Relaxed structures from a DFT study of the aqueous equilibrium [Cr(H2O)6]³⁺ + C6H4O2²⁻ ⇌ [Cr(C6H4O2)(H2O)4]⁺ + 2 H2O; ligand, in any protonation state: catecholate

They can include metastable forms and fragments. Learned potentials proposed many of the starting structures.

A dissolved species (6 C, 1 Cr, 12 H and 6 O atoms, charge +1, quartet), relaxed in B3LYP-D4 in a continuum of water:
25
pbc="F F F"
Cr 0.293 0.15 1.403
O 0.597 1.106 -0.212
C 0.101 0.446 -1.283
C 0.177 0.909 -2.598
C -0.375 0.136 -3.634
C -0.994 -1.086 -3.355
C -1.073 -1.557 -2.033
C -0.527 -0.794 -0.999
O -0.546 -1.152 0.306
H 0.664 1.866 -2.804
H -0.316 0.497 -4.664
H -1.42 -1.682 -4.165
H -1.554 -2.511 -1.8
O 1.261 1.611 2.501
O 2.071 -0.854 1.297
O -1.499 1.064 1.76
O -0.022 -0.875 3.18
H 2.872 -0.306 1.371
H -1.465 2.025 1.904
H -0.947 -0.996 3.453
H 0.999 1.725 3.431
H 2.187 -1.395 0.497
H -2.177 0.918 1.077
H 1.294 2.501 2.112
H 0.399 -1.749 3.254

A dissolved species (6 C, 1 Cr, 14 H and 7 O atoms, charge +1, quartet), relaxed in B3LYP-D4 in a continuum of water:
28
pbc="F F F"
Cr 1.592 0.131 -0.762
O -0.234 0.02 2.133
C -1.376 -0.009 1.356
C -2.595 -0.468 1.853
C -3.722 -0.509 1.024
C -3.618 -0.096 -0.307
C -2.393 0.363 -0.804
C -1.25 0.425 0.013
O -0.1 0.932 -0.45
H -2.652 -0.794 2.896
H -4.674 -0.868 1.423
H -4.491 -0.127 -0.964
H -2.299 0.698 -1.84
O 1.119 -0.788 -2.326
O 2.211 1.114 0.998
O 3.569 -0.534 -0.955
O 1.277 -1.506 0.409
O 2.207 1.784 -1.815
H -0.436 -0.235 3.048
H 0.188 -0.655 -2.559
H 1.496 1.02 1.659
H 3.019 0.78 1.422
H 3.689 -1.497 -0.891
H 4.018 -0.265 -1.774
H 0.732 -2.2 0.002
H 0.827 -1.248 1.245
H 1.778 1.897 -2.68
H 2.116 2.636 -1.355

A dissolved species (6 C, 1 Cr, 12 H and 6 O atoms, charge +1, quartet), relaxed in B3LYP-D4 in a continuum of water:
25
pbc="F F F"
Cr 1.071 -0.826 0.497
O -0.74 -1.039 -0.039
C -1.296 0.14 -0.399
C -2.609 0.287 -0.85
C -3.079 1.565 -1.2
C -2.242 2.68 -1.098
C -0.919 2.539 -0.644
C -0.447 1.272 -0.295
O 0.806 1.021 0.152
H -3.253 -0.592 -0.926
H -4.106 1.681 -1.554
H -2.613 3.671 -1.373
H -0.255 3.403 -0.561
O 1.247 -2.849 0.882
O 0.596 -0.566 2.468
O 3.051 -0.619 1.086
O 1.8 -1.115 -1.39
H 2.13 -3.251 0.811
H 0.636 -3.442 0.413
H -0.008 0.176 2.65
H 0.212 -1.341 2.914
H 3.674 -0.297 0.412
H 3.215 -0.088 1.883
H 1.594 -1.974 -1.8
H 1.536 -0.438 -2.037

A dissolved species (6 C, 1 Cr, 12 H and 6 O atoms, charge +1, quartet), relaxed in B3LYP-D4 in a continuum of water:
25
pbc="F F F"
Cr 1.159 -0.542 -0.597
O -0.62 -0.072 -1.071
C -1.295 0.453 -0.023
C -2.617 0.899 -0.08
C -3.217 1.429 1.076
C -2.499 1.51 2.273
C -1.168 1.063 2.336
C -0.567 0.536 1.192
O 0.706 0.077 1.14
H -3.168 0.831 -1.022
H -4.252 1.779 1.033
H -2.971 1.924 3.168
H -0.596 1.121 3.266
O 3.097 -1.038 -0.042
O 0.662 -2.461 -0.099
O 1.911 1.295 -1.089
O 1.569 -1.147 -2.53
H 3.344 -1.978 -0.073
H 0.153 -2.953 -0.767
H 0.804 -1.351 -3.095
H 1.829 1.551 -2.024
H 0.163 -2.541 0.732
H 3.82 -0.551 -0.472
H 1.548 2.036 -0.574
H 2.205 -1.871 -2.657

A dissolved species (6 C, 1 Cr, 14 H and 7 O atoms, charge +1, quartet), relaxed in B3LYP-D4 in a continuum of water:
28
pbc="F F F"
Cr 0.547 0.962 1.252
O 1.313 -1.55 -0.645
C 0.121 -1.466 -1.331
C -0.098 -2.337 -2.402
C -1.299 -2.317 -3.117
C -2.293 -1.402 -2.757
C -2.086 -0.53 -1.686
C -0.89 -0.545 -0.94
O -0.787 0.272 0.117
H 0.701 -3.034 -2.666
H -1.451 -3.007 -3.95
H -3.238 -1.366 -3.307
H -2.861 0.181 -1.388
O 0.032 2.854 0.692
O -0.853 1.122 2.809
O 1.834 1.828 2.626
O 0.95 -0.906 1.961
O 1.989 0.837 0.021
H 0.744 3.517 0.695
H -0.403 2.92 -0.176
H -1.442 0.354 2.902
H -1.438 1.898 2.761
H 1.675 1.652 3.569
H 2.782 1.683 2.471
H 1.738 -0.983 2.526
H 1.106 -1.49 1.177
H 1.923 1.469 -0.712
H 1.684 -0.617 -0.504

A dissolved species (6 C, 1 Cr, 14 H and 7 O atoms, charge +1, quartet), relaxed in B3LYP-D4 in a continuum of water:
28
pbc="F F F"
Cr -0.412 -0.605 -1.498
O 0.51 -1.445 1.501
C 0.571 -0.129 1.902
C 0.834 0.153 3.246
C 0.929 1.471 3.703
C 0.747 2.523 2.799
C 0.486 2.251 1.454
C 0.405 0.93 0.969
O 0.224 0.74 -0.345
H 0.961 -0.689 3.931
H 1.136 1.671 4.757
H 0.811 3.56 3.137
H 0.355 3.065 0.736
O 1.24 -1.74 -1.116
O -1.067 -1.932 -2.952
O -1.975 0.591 -2.031
O 0.678 0.241 -3.082
O -1.41 -1.575 -0.205
H 1.21 -2.653 -1.452
H 1.34 -1.804 -0.136
H -1.37 -2.798 -2.629
H -0.472 -2.108 -3.701
H -2.205 1.276 -1.38
H -2.806 0.145 -2.269
H 1.566 0.558 -2.845
H 0.245 0.987 -3.531
H -2.206 -1.109 0.095
H -0.325 -1.576 0.943

A dissolved species (6 C, 1 Cr, 14 H and 7 O atoms, charge +1, quartet), relaxed in B3LYP-D4 in a continuum of water:
28
pbc="F F F"
Cr -0.448 -0.666 -1.445
O 0.355 -1.421 1.612
C 0.477 -0.095 1.964
C 0.833 0.212 3.28
C 1.01 1.536 3.694
C 0.818 2.57 2.772
C 0.466 2.274 1.454
C 0.299 0.946 1.012
O 0.009 0.738 -0.28
H 0.969 -0.617 3.98
H 1.288 1.753 4.728
H 0.946 3.612 3.075
H 0.325 3.073 0.721
O 1.231 -1.71 -0.942
O -0.845 -2.071 -2.912
O -2.107 0.386 -2.018
O 0.634 0.303 -2.957
O -1.451 -1.687 -0.193
H 1.279 -2.615 -1.297
H 1.259 -1.791 0.043
H -0.983 -1.76 -3.823
H -1.585 -2.669 -2.711
H -2.319 0.376 -2.967
H -2.1 1.321 -1.75
H 1.287 -0.235 -3.435
H 1.117 1.086 -2.64
H -2.311 -1.291 0.014
H -0.456 -1.556 1.02

A dissolved species (6 C, 1 Cr, 14 H and 7 O atoms, charge +1, quartet), relaxed in B3LYP-D4 in a continuum of water:
28
pbc="F F F"
Cr 0.815 -0.5 -1.373
O 1.203 1.342 1.298
C -0.025 0.961 1.785
C -0.478 1.565 2.963
C -1.732 1.261 3.5
C -2.548 0.332 2.846
C -2.108 -0.271 1.666
C -0.852 0.029 1.101
O -0.515 -0.579 -0.046
H 0.183 2.282 3.456
H -2.063 1.744 4.422
H -3.531 0.075 3.25
H -2.739 -0.992 1.14
O 0.814 -2.546 -1.419
O 2.3 -0.455 -0.19
O 2.095 -0.605 -3.007
O 0.886 1.54 -1.42
O -0.698 -0.387 -2.807
H 0.008 -2.973 -1.081
H 1.012 -2.964 -2.275
H 1.685 0.575 0.85
H 2.455 -1.306 0.249
H 1.918 -0.007 -3.753
H 3.033 -0.485 -2.782
H 0.102 1.968 -1.804
H 0.976 1.89 -0.502
H -1.59 -0.56 -2.461
H -0.606 -0.935 -3.604

A dissolved species with 12 outer waters (6 C, 1 Cr, 36 H and 18 O atoms, charge +1, quartet), relaxed in B3LYP-D4 in a continuum of water:
61
pbc="F F F"
Cr 0.062 0.123 0.024
O -1.805 0.281 -0.523
C -2.552 0.862 0.445
C -3.894 1.212 0.284
C -4.591 1.798 1.353
C -3.949 2.03 2.573
C -2.599 1.68 2.741
C -1.902 1.099 1.682
O -0.597 0.721 1.759
H -4.383 1.023 -0.674
H -5.641 2.072 1.225
H -4.495 2.487 3.403
H -2.084 1.855 3.689
O 1.955 -0.052 0.693
O -0.2 -1.83 0.529
O 0.323 2.038 -0.51
O 0.642 -0.508 -1.837
H 2.342 -0.969 0.662
H -1.004 -2.207 0.065
H -0.074 -0.38 -2.51
H 0.312 2.28 -1.48
H -0.331 -1.946 1.499
H 2.644 0.562 0.298
H 0.996 2.606 -0.047
H 0.971 -1.459 -1.878
O 3.723 1.609 -0.365
H 3.441 1.547 -1.306
H 3.3 2.421 -0.012
O -2.367 -2.395 -0.887
H -2.406 -1.413 -0.901
H -2.03 -2.643 -1.779
O 1.837 -3.319 2.99
H 1.424 -4.196 2.987
H 1.096 -2.689 3.134
O 2.102 3.482 0.882
H 1.789 3.163 1.773
H 2.006 4.446 0.884
O -1.509 0.413 -3.19
H -1.893 0.43 -2.279
H -2.14 -0.061 -3.751
O 0.263 2.582 -3.122
H 1.136 2.171 -3.3
H -0.39 1.887 -3.35
O 2.903 -2.558 0.629
H 2.534 -2.918 1.481
H 3.865 -2.658 0.689
O 1.055 2.388 3.106
H 1.678 1.832 3.599
H 0.447 1.75 2.649
O 2.65 1.127 -2.886
H 3.19 0.694 -3.565
H 2.033 0.437 -2.552
O -0.27 -1.505 3.252
H -1.066 -1.708 3.765
H -0.398 -0.592 2.889
O 1.701 -2.914 -1.824
H 2.138 -2.899 -0.939
H 1.041 -3.622 -1.769
O -1.335 -3.009 -3.393
H -0.414 -2.702 -3.411
H -1.28 -3.956 -3.594
